Relaxed structures: Fm-3m PbTe(110) on F-43m GaAs(110)

3 cells of PbTe(110) on 4 of GaAs(110), with [1-1-2] along [1-10]; the film is strained by +0.2% and +0.2% in the plane and −0.1% along its normal. The learned potential PET-MAD placed the film on the substrate, for up to three pairs of terminations. DFT then relaxed up to 6 Å on each side of the interface, with the rest of the substrate held and the rest of the film rigid, and the same atoms of each slab alone.

The interface (48 As, 48 Ga, 30 Pb and 30 Te atoms), relaxed in r2SCAN+rVV10:
156
Lattice="7.9899 0 0 0 11.2994 0 0 0 60.48" pbc="T T F"
As 3.987 1.229 7.525
As 7.982 1.229 7.525
As 3.987 6.878 7.525
As 7.982 6.878 7.525
Ga 1.99 2.421 8.194
Ga 5.985 2.421 8.194
Ga 1.99 8.071 8.194
Ga 5.985 8.071 8.194
Ga 3.994 0.015 9.679
Ga 7.989 0.015 9.679
Ga 3.994 5.665 9.679
Ga 7.989 5.665 9.679
As 1.995 4.246 9.778
As 5.99 4.246 9.778
As 1.995 9.896 9.778
As 5.99 9.896 9.778
As 3.994 1.387 11.744
As 7.989 1.387 11.744
As 3.994 7.037 11.744
As 7.989 7.037 11.744
Ga 1.997 2.811 11.776
Ga 5.992 2.811 11.776
Ga 1.997 8.46 11.776
Ga 5.992 8.46 11.776
Ga 0 0 13.758
Ga 3.995 0 13.758
As 1.998 4.237 13.758
As 5.992 4.237 13.758
Ga 0 5.65 13.758
Ga 3.995 5.65 13.758
As 1.998 9.887 13.758
As 5.992 9.887 13.758
As 0 1.412 15.755
As 3.995 1.412 15.755
Ga 1.998 2.825 15.755
Ga 5.992 2.825 15.755
As 0 7.062 15.755
As 3.995 7.062 15.755
Ga 1.998 8.475 15.755
Ga 5.992 8.475 15.755
Ga 0 0 17.753
Ga 3.995 0 17.753
As 1.998 4.237 17.753
As 5.992 4.237 17.753
Ga 0 5.65 17.753
Ga 3.995 5.65 17.753
As 1.998 9.887 17.753
As 5.992 9.887 17.753
As 0 1.412 19.75
As 3.995 1.412 19.75
Ga 1.998 2.825 19.75
Ga 5.992 2.825 19.75
As 0 7.062 19.75
As 3.995 7.062 19.75
Ga 1.998 8.475 19.75
Ga 5.992 8.475 19.75
Ga 0 0 21.748
Ga 3.995 0 21.748
As 1.998 4.237 21.748
As 5.992 4.237 21.748
Ga 0 5.65 21.748
Ga 3.995 5.65 21.748
As 1.998 9.887 21.748
As 5.992 9.887 21.748
As 0 1.412 23.745
As 3.995 1.412 23.745
Ga 1.998 2.825 23.745
Ga 5.992 2.825 23.745
As 0 7.062 23.745
As 3.995 7.062 23.745
Ga 1.998 8.475 23.745
Ga 5.992 8.475 23.745
As 1.996 4.217 25.748
Ga 3.999 5.611 25.703
Ga 7.98 5.608 25.722
As 1.998 9.929 25.698
As 5.987 9.881 25.748
Ga 4.007 0.034 25.784
Ga 7.976 0.018 25.755
As 5.99 4.193 25.787
As 3.939 7.11 27.636
As 0.018 7.047 27.683
Ga 6.012 8.439 27.74
Ga 1.929 8.562 27.695
As 0.025 1.338 27.82
Ga 6.036 2.747 27.807
Ga 1.962 2.813 27.755
As 3.977 1.42 27.853
Ga 3.848 5.396 29.288
Ga 3.889 10.948 29.581
As 6.065 4.451 29.731
Ga 0.21 5.764 29.746
As 6.039 9.841 29.693
As 1.946 9.582 29.83
As 1.953 4.045 29.928
Ga 0.11 11.239 29.895
Pb 0.727 1.695 32.048
Te 0.48 7.175 32.033
Te 5.943 3.534 32.179
Te 3.494 0.112 32.379
Pb 3.272 5.576 32.513
Pb 6.053 9.381 32.484
Pb 7.306 5.509 34.35
Te 7.454 0.102 34.534
Pb 2.053 9.47 34.543
Pb 4.625 1.814 34.626
Te 2.066 3.815 34.619
Te 4.635 7.465 34.588
Pb 0.692 1.876 36.854
Te 6.019 3.76 36.854
Pb 3.355 5.643 36.854
Te 0.692 7.526 36.854
Pb 6.019 9.409 36.854
Te 3.355 11.293 36.854
Pb 4.687 1.876 39.153
Te 2.024 3.76 39.153
Pb 7.35 5.643 39.153
Te 4.687 7.526 39.153
Pb 2.024 9.409 39.153
Te 7.35 11.293 39.153
Pb 0.692 1.876 41.451
Te 6.019 3.76 41.451
Pb 3.355 5.643 41.451
Te 0.692 7.526 41.451
Pb 6.019 9.409 41.451
Te 3.355 11.293 41.451
Pb 4.687 1.876 43.749
Te 2.024 3.76 43.749
Pb 7.35 5.643 43.749
Te 4.687 7.526 43.749
Pb 2.024 9.409 43.749
Te 7.35 11.293 43.749
Pb 0.692 1.876 46.047
Te 6.019 3.76 46.047
Pb 3.355 5.643 46.047
Te 0.692 7.526 46.047
Pb 6.019 9.409 46.047
Te 3.355 11.293 46.047
Pb 4.687 1.876 48.345
Te 2.024 3.76 48.345
Pb 7.35 5.643 48.345
Te 4.687 7.526 48.345
Pb 2.024 9.409 48.345
Te 7.35 11.293 48.345
Te 6.022 3.756 50.769
Te 0.695 7.522 50.769
Te 3.358 11.288 50.769
Pb 0.697 1.877 50.893
Pb 3.36 5.643 50.893
Pb 6.024 9.41 50.893
Pb 4.693 1.872 52.811
Pb 7.356 5.638 52.811
Pb 2.03 9.405 52.811
Te 2.023 3.758 52.985
Te 4.686 7.525 52.985
Te 7.35 11.291 52.985

The strained slab of Fm-3m PbTe(110) alone (30 Pb and 30 Te atoms), relaxed in r2SCAN+rVV10:
60
Lattice="7.9899 0 0 0 11.2994 0 0 0 34.56" pbc="T T F"
Te 5.934 3.637 6.916
Te 0.608 7.403 6.915
Te 3.27 11.17 6.916
Pb 0.812 1.608 7.101
Pb 3.475 5.375 7.101
Pb 6.138 9.141 7.102
Pb 4.64 1.725 9.018
Pb 7.304 5.491 9.018
Pb 1.977 9.257 9.018
Te 1.948 3.631 9.138
Te 4.611 7.397 9.138
Te 7.275 11.164 9.138
Pb 0.643 1.729 11.53
Te 5.97 3.612 11.53
Pb 3.307 5.495 11.53
Te 0.643 7.378 11.53
Pb 5.97 9.262 11.53
Te 3.307 11.145 11.53
Pb 4.638 1.729 13.828
Te 1.975 3.612 13.828
Pb 7.302 5.495 13.828
Te 4.638 7.378 13.828
Pb 1.975 9.262 13.828
Te 7.302 11.145 13.828
Pb 0.643 1.729 16.127
Te 5.97 3.612 16.127
Pb 3.307 5.495 16.127
Te 0.643 7.378 16.127
Pb 5.97 9.262 16.127
Te 3.307 11.145 16.127
Pb 4.638 1.729 18.425
Te 1.975 3.612 18.425
Pb 7.302 5.495 18.425
Te 4.638 7.378 18.425
Pb 1.975 9.262 18.425
Te 7.302 11.145 18.425
Pb 0.643 1.729 20.723
Te 5.97 3.612 20.723
Pb 3.307 5.495 20.723
Te 0.643 7.378 20.723
Pb 5.97 9.262 20.723
Te 3.307 11.145 20.723
Pb 4.638 1.729 23.021
Te 1.975 3.612 23.021
Pb 7.302 5.495 23.021
Te 4.638 7.378 23.021
Pb 1.975 9.262 23.021
Te 7.302 11.145 23.021
Te 5.973 3.608 25.445
Te 0.647 7.374 25.445
Te 3.31 11.141 25.445
Pb 0.648 1.729 25.568
Pb 3.312 5.495 25.568
Pb 5.975 9.262 25.568
Pb 4.645 1.724 27.487
Pb 7.308 5.491 27.487
Pb 1.981 9.257 27.487
Te 1.975 3.611 27.66
Te 4.638 7.377 27.66
Te 7.301 11.143 27.66
